Relaxed surfaces of LaCoGe (P4/nmm)

Miller indices refer to the conventional cell with roughly a = 4.2 Å, c = 7.0 Å. A slab's termination, or an adsorbate's site, needn't be the most stable one. Unless it was free, the lattice is the bulk crystal's, which may come from another functional.

A (100) slab (8 Co, 8 Ge and 8 La atoms), relaxed in RPBE:
24
Lattice="7.2032 0 0 0 8.4627 0 0 0 21.9862" pbc="T T F"
La 1.808 1.227 7.742
La 1.808 5.458 7.742
Ge 5.994 1.227 7.785
Ge 5.994 5.459 7.785
Co 7.124 3.343 8.197
Co 7.124 7.575 8.197
La 4.923 3.343 9.763
La 4.923 7.574 9.763
Co 0.088 1.227 9.98
Co 0.088 5.459 9.98
Ge 1.406 3.343 10.061
Ge 1.406 7.574 10.061
Ge 5.797 1.227 11.926
Ge 5.797 5.459 11.926
Co 7.115 3.343 12.007
Co 7.115 7.574 12.007
La 2.281 1.227 12.223
La 2.281 5.459 12.223
Co 0.079 1.227 13.789
Co 0.079 5.458 13.789
Ge 1.209 3.343 14.202
La 5.396 3.343 14.245
Ge 1.209 7.574 14.202
La 5.396 7.575 14.245

A (100) slab with H added as an adsorbate (8 Co, 8 Ge, 1 H and 8 La atoms), relaxed in RPBE with the first 12 atoms held:
25
Lattice="7.2032 0 0 0 8.4627 0 0 0 21.9862" pbc="T T F"
La 1.808 1.227 6.492
Ge 5.994 1.227 6.535
La 1.808 5.458 6.492
Ge 5.994 5.459 6.535
Co 7.124 3.343 6.947
Co 7.124 7.575 6.947
La 4.923 3.343 8.513
La 4.923 7.574 8.513
Co 0.088 1.227 8.73
Co 0.088 5.459 8.73
Ge 1.406 3.343 8.811
Ge 1.406 7.574 8.811
Ge 5.822 1.227 10.698
Ge 5.806 5.459 10.674
Co 7.136 3.329 10.764
Co 7.136 7.589 10.764
La 2.302 1.227 10.922
La 2.307 5.458 10.964
Co 0.128 5.459 12.497
Co 7.154 1.228 12.678
Ge 1.224 3.311 12.897
Ge 1.225 7.606 12.897
La 5.373 3.376 13.033
La 5.374 7.539 13.032
H 6.198 1.226 13.976

A (100) slab with H added as an adsorbate (8 Co, 8 Ge, 1 H and 8 La atoms), relaxed in RPBE with the first 12 atoms held:
25
Lattice="7.2032 0 0 0 8.4627 0 0 0 21.9862" pbc="T T F"
La 1.808 1.227 6.492
Ge 5.994 1.227 6.535
La 1.808 5.458 6.492
Ge 5.994 5.459 6.535
Co 7.124 3.343 6.947
Co 7.124 7.575 6.947
La 4.923 3.343 8.513
La 4.923 7.574 8.513
Co 0.088 1.227 8.73
Co 0.088 5.459 8.73
Ge 1.406 3.343 8.811
Ge 1.406 7.574 8.811
Ge 5.847 1.191 10.666
Co 7.124 3.343 10.732
Ge 5.847 5.495 10.666
Co 7.152 7.574 10.738
H 3.73 3.343 10.855
La 2.33 1.304 10.978
La 2.33 5.382 10.978
Co 0.073 1.195 12.547
Co 0.073 5.491 12.547
La 5.187 3.343 12.808
Ge 1.248 7.574 12.913
Ge 1.051 3.343 12.999
La 5.44 7.574 13.018

A (100) slab with N added as an adsorbate (8 Co, 8 Ge, 8 La and 1 N atoms), relaxed in RPBE with the first 12 atoms held:
25
Lattice="7.2032 0 0 0 8.4627 0 0 0 21.9862" pbc="T T F"
La 1.808 1.227 6.492
Ge 5.994 1.227 6.535
La 1.808 5.458 6.492
Ge 5.994 5.459 6.535
Co 7.124 3.343 6.947
Co 7.124 7.575 6.947
La 4.923 3.343 8.513
La 4.923 7.574 8.513
Co 0.088 1.227 8.73
Co 0.088 5.459 8.73
Ge 1.406 3.343 8.811
Ge 1.406 7.574 8.811
Ge 5.803 1.241 10.664
Co 7.124 3.343 10.75
Ge 5.802 5.445 10.664
Co 7.052 7.574 10.71
La 2.352 1.12 11.074
La 2.352 5.565 11.074
N 2.931 7.574 12.439
Co 0.073 1.283 12.507
Co 0.073 5.402 12.506
Ge 1.251 3.343 12.918
La 5.447 3.343 13.031
Ge 1.034 7.574 13.014
La 5.144 7.574 13

A (100) slab with N added as an adsorbate (8 Co, 8 Ge, 8 La and 1 N atoms), relaxed in RPBE with the first 12 atoms held:
25
Lattice="7.2032 0 0 0 8.4627 0 0 0 21.9862" pbc="T T F"
La 1.808 1.227 6.492
Ge 5.994 1.227 6.535
La 1.808 5.458 6.492
Ge 5.994 5.459 6.535
Co 7.124 3.343 6.947
Co 7.124 7.575 6.947
La 4.923 3.343 8.513
La 4.923 7.574 8.513
Co 0.088 1.227 8.73
Co 0.088 5.459 8.73
Ge 1.406 3.343 8.811
Ge 1.406 7.574 8.811
Ge 5.86 1.227 10.682
Co 7.159 3.328 10.738
Ge 5.857 5.459 10.721
Co 7.159 7.589 10.738
La 2.309 1.227 10.905
La 2.31 5.459 10.948
Co 0.137 5.459 12.529
Co 7.198 1.227 12.638
Ge 1.147 3.335 12.88
Ge 1.147 7.582 12.88
La 5.218 3.254 13.298
La 5.218 7.664 13.298
N 5.69 1.227 13.889
